Relaxed surfaces of AlGe2Hf3LaSr5O18 (P3)

Miller indices refer to the conventional cell with roughly a = 5.6 Å, c = 13.6 Å. A slab's termination, or an adsorbate's site, needn't be the most stable one. Unless it was free, the lattice is the bulk crystal's, which may come from another functional.

A (11-20) slab (4 Al, 8 Ge, 12 Hf, 4 La, 72 O and 20 Sr atoms), relaxed in r2SCAN with the first 48 atoms held:
120
Lattice="9.6763 0 0 0 13.6286 0 0 0 26.7575" pbc="T T F"
O 0.089 3.431 11.779
O 6.521 7.985 11.81
O 3.258 12.579 11.774
La 1.613 1.074 11.984
Hf 8.064 2.272 11.984
Sr 4.838 3.396 11.984
Ge 1.613 4.551 11.984
Sr 8.064 5.708 11.984
Hf 4.838 6.818 11.984
Sr 1.613 7.964 11.984
Ge 8.064 9.09 11.984
Sr 4.838 10.258 11.984
Hf 1.613 11.365 11.984
Sr 8.064 12.476 11.984
Al 4.838 13.623 11.984
O 3.158 5.627 12.171
O 9.606 10.17 12.166
O 6.39 1.12 12.271
O 3.814 1.12 13.185
O 0.679 5.627 13.23
O 7.135 10.17 13.229
O 9.149 1.12 13.291
O 5.84 5.627 13.346
O 2.197 3.431 13.407
O 8.684 7.985 13.408
O 2.612 10.17 13.351
O 4.148 7.985 13.529
O 0.973 12.579 13.515
O 5.446 12.579 13.458
O 7.391 3.431 13.561
O 4.927 3.431 14.572
O 1.683 7.985 14.603
O 8.096 12.579 14.567
La 6.451 1.074 14.778
Hf 3.225 2.272 14.778
Sr 0 3.396 14.778
Ge 6.451 4.551 14.778
Sr 3.225 5.708 14.778
Hf 0 6.818 14.778
Sr 6.451 7.964 14.778
Ge 3.225 9.09 14.778
Sr 0 10.258 14.778
Hf 6.451 11.365 14.778
Sr 3.225 12.476 14.778
Al 0 13.623 14.778
O 7.996 5.627 14.964
O 4.768 10.17 14.96
O 1.551 1.12 15.064
O 2.112 3.794 8.143
O 4.097 7.952 8.122
O 8.566 8.317 8.134
O 7.304 3.241 8.203
O 0.943 12.449 8.191
O 5.429 12.968 8.163
Sr 0.006 10.401 8.94
Sr 3.193 5.822 9.004
La 6.419 1.204 9.116
O 4.877 3.529 9.061
Sr 9.599 3.457 9.146
O 1.638 8.026 9.097
Sr 6.352 8.035 9.122
Sr 3.124 12.553 9.104
O 8.076 12.62 9.099
Hf 3.066 2.514 9.212
O 7.968 5.641 9.227
Hf 9.525 7.062 9.205
Ge 6.519 4.423 9.304
Ge 3.293 8.981 9.299
O 4.74 10.259 9.278
Hf 6.337 11.587 9.255
Al 0.08 13.484 9.316
O 1.523 1.175 9.417
O 5.508 5.779 10.213
O 2.277 10.289 10.221
O 8.652 1.246 10.253
O 4.314 1.116 10.387
O 1.002 5.581 10.471
O 7.438 10.135 10.46
O 7.01 3.6 10.835
O 3.82 8.128 10.81
O 2.585 3.334 10.906
O 9 7.883 10.879
O 5.818 12.49 10.872
O 0.581 12.707 10.866
O 4.323 0.983 15.89
O 8.633 1.171 15.866
O 1.03 5.49 15.938
O 5.487 5.714 15.875
O 7.501 10.04 15.938
O 2.26 10.265 15.87
O 7.041 3.462 16.288
O 3.836 8.027 16.284
O 0.623 12.592 16.381
O 9.014 7.842 16.534
O 5.822 12.447 16.469
O 2.566 3.314 16.561
Al 4.75 0.126 17.433
Hf 8.164 2.034 17.54
O 0.104 3.361 17.454
Ge 1.542 4.662 17.461
Hf 4.987 6.576 17.542
O 6.55 7.931 17.462
Ge 8.001 9.202 17.459
Hf 1.773 11.109 17.544
O 3.307 12.496 17.458
La 1.706 1.026 17.589
Sr 8.149 5.622 17.637
Sr 4.934 10.18 17.62
O 6.388 1.065 17.723
O 3.192 5.586 17.663
O 9.659 10.086 17.674
Sr 8.094 12.362 17.71
Sr 4.84 3.272 17.785
Sr 1.642 7.832 17.752
O 3.759 1.212 18.493
O 9.235 0.781 18.585
O 5.941 5.308 18.619
O 0.722 5.679 18.632
O 2.743 9.834 18.618
O 7.183 10.246 18.617

A (11-20) slab (6 Al, 12 Ge, 18 Hf, 6 La, 108 O and 30 Sr atoms), relaxed in r2SCAN with the first 72 atoms held:
180
Lattice="9.6763 0 0 0 13.6286 0 0 0 32.3441" pbc="T T F"
O 3.814 1.12 13.185
O 0.679 5.627 13.23
O 7.135 10.17 13.229
O 9.149 1.12 13.291
O 5.84 5.627 13.346
O 2.197 3.431 13.407
O 8.684 7.985 13.408
O 2.612 10.17 13.351
O 4.148 7.985 13.529
O 0.973 12.579 13.515
O 5.446 12.579 13.458
O 7.391 3.431 13.561
O 4.927 3.431 14.572
O 1.683 7.985 14.603
O 8.096 12.579 14.567
La 6.451 1.074 14.778
Hf 3.225 2.272 14.778
Sr 0 3.396 14.778
Ge 6.451 4.551 14.778
Sr 3.225 5.708 14.778
Hf 0 6.818 14.778
Sr 6.451 7.964 14.778
Ge 3.225 9.09 14.778
Sr 0 10.258 14.778
Hf 6.451 11.365 14.778
Sr 3.225 12.476 14.778
Al 0 13.623 14.778
O 7.996 5.627 14.964
O 4.768 10.17 14.96
O 1.551 1.12 15.064
O 8.652 1.12 15.978
O 5.517 5.627 16.023
O 2.297 10.17 16.023
O 4.311 1.12 16.084
O 1.001 5.627 16.14
O 7.45 10.17 16.144
O 7.035 3.431 16.2
O 3.846 7.985 16.201
O 8.986 7.985 16.322
O 0.608 12.579 16.252
O 5.811 12.579 16.308
O 2.552 3.431 16.354
O 0.089 3.431 17.366
O 6.521 7.985 17.396
O 3.258 12.579 17.36
La 1.613 1.074 17.571
Hf 8.064 2.272 17.571
Sr 4.838 3.396 17.571
Ge 1.613 4.551 17.571
Sr 8.064 5.708 17.571
Hf 4.838 6.818 17.571
Sr 1.613 7.964 17.571
Ge 8.064 9.09 17.571
Sr 4.838 10.258 17.571
Hf 1.613 11.365 17.571
Sr 8.064 12.476 17.571
Al 4.838 13.623 17.571
O 3.158 5.627 17.757
O 9.606 10.17 17.753
O 6.39 1.12 17.858
O 3.814 1.12 18.771
O 0.679 5.627 18.816
O 7.135 10.17 18.816
O 9.149 1.12 18.878
O 5.84 5.627 18.933
O 2.612 10.17 18.937
O 2.197 3.431 18.993
O 8.684 7.985 18.994
O 5.446 12.579 19.045
O 7.391 3.431 19.148
O 4.148 7.985 19.116
O 0.973 12.579 19.101
O 2.092 3.818 8.137
O 4.067 7.959 8.128
O 8.537 8.342 8.12
O 7.279 3.239 8.217
O 0.912 12.457 8.191
O 5.404 12.997 8.168
Sr 3.179 5.837 9.028
Sr 9.664 10.416 8.956
O 4.861 3.53 9.082
Sr 9.576 3.463 9.13
O 1.612 8.032 9.11
Sr 6.322 8.047 9.11
Sr 3.094 12.562 9.092
O 8.055 12.629 9.116
La 6.402 1.22 9.158
Hf 3.046 2.53 9.194
O 7.964 5.64 9.209
Hf 9.493 7.08 9.18
Hf 6.308 11.608 9.243
Ge 6.507 4.429 9.323
Ge 3.274 8.989 9.312
O 4.731 10.264 9.269
Al 0.061 13.495 9.324
O 1.517 1.181 9.401
O 8.66 1.265 10.244
O 5.509 5.801 10.198
O 2.268 10.309 10.205
O 4.264 1.124 10.41
O 0.963 5.6 10.475
O 7.401 10.146 10.463
O 3.803 8.137 10.822
O 2.549 3.344 10.888
O 6.999 3.612 10.854
O 8.956 7.887 10.858
O 5.788 12.494 10.867
O 0.573 12.72 10.873
O 0.08 3.44 11.786
O 6.501 7.995 11.818
O 3.242 12.58 11.774
Ge 1.58 4.578 11.949
Ge 8.029 9.113 11.948
Al 4.802 0.011 11.964
La 1.635 1.096 11.973
Hf 8.083 2.268 11.989
Sr 4.796 3.356 12.014
Sr 8.089 5.713 11.994
Hf 4.845 6.818 11.986
Sr 1.56 7.925 11.993
Sr 4.853 10.275 11.994
Hf 1.614 11.369 11.982
Sr 8.044 12.453 12.006
O 3.163 5.62 12.116
O 9.6 10.165 12.113
O 6.387 1.122 12.208
O 4.935 3.423 20.203
O 1.677 7.99 20.231
O 8.106 12.576 20.203
La 6.476 1.112 20.344
Sr 3.258 5.756 20.346
Sr 0.044 10.307 20.334
Hf 3.216 2.275 20.353
Sr 9.655 3.38 20.367
Ge 6.483 4.528 20.392
Hf 9.667 6.824 20.365
Sr 6.423 7.949 20.354
Ge 3.258 9.063 20.394
Hf 6.442 11.371 20.366
Sr 3.214 12.459 20.357
Al 0.037 13.603 20.4
O 8.007 5.626 20.547
O 4.785 10.16 20.535
O 1.559 1.125 20.612
O 4.328 0.974 21.463
O 8.664 1.168 21.462
O 1.041 5.482 21.514
O 5.514 5.699 21.478
O 7.518 10.028 21.507
O 2.299 10.256 21.473
O 7.079 3.446 21.864
O 3.868 8.007 21.863
O 0.665 12.588 21.946
O 9.018 7.821 22.142
O 5.819 12.425 22.07
O 2.566 3.296 22.157
Al 4.767 0.118 23.006
Ge 1.558 4.658 23.036
Ge 8.018 9.195 23.027
Hf 8.191 2.015 23.143
O 0.108 3.358 23.052
Hf 5.013 6.556 23.146
O 6.552 7.928 23.054
Hf 1.798 11.094 23.144
O 3.313 12.496 23.057
La 1.738 1.021 23.177
O 3.211 5.579 23.24
Sr 8.176 5.612 23.238
O 0.003 10.088 23.24
Sr 4.961 10.171 23.217
O 6.406 1.061 23.297
Sr 4.855 3.26 23.342
Sr 1.655 7.82 23.322
Sr 8.112 12.346 23.264
O 3.783 1.21 24.075
O 9.264 0.753 24.172
O 5.966 5.283 24.213
O 0.747 5.675 24.215
O 2.766 9.814 24.21
O 7.212 10.238 24.195
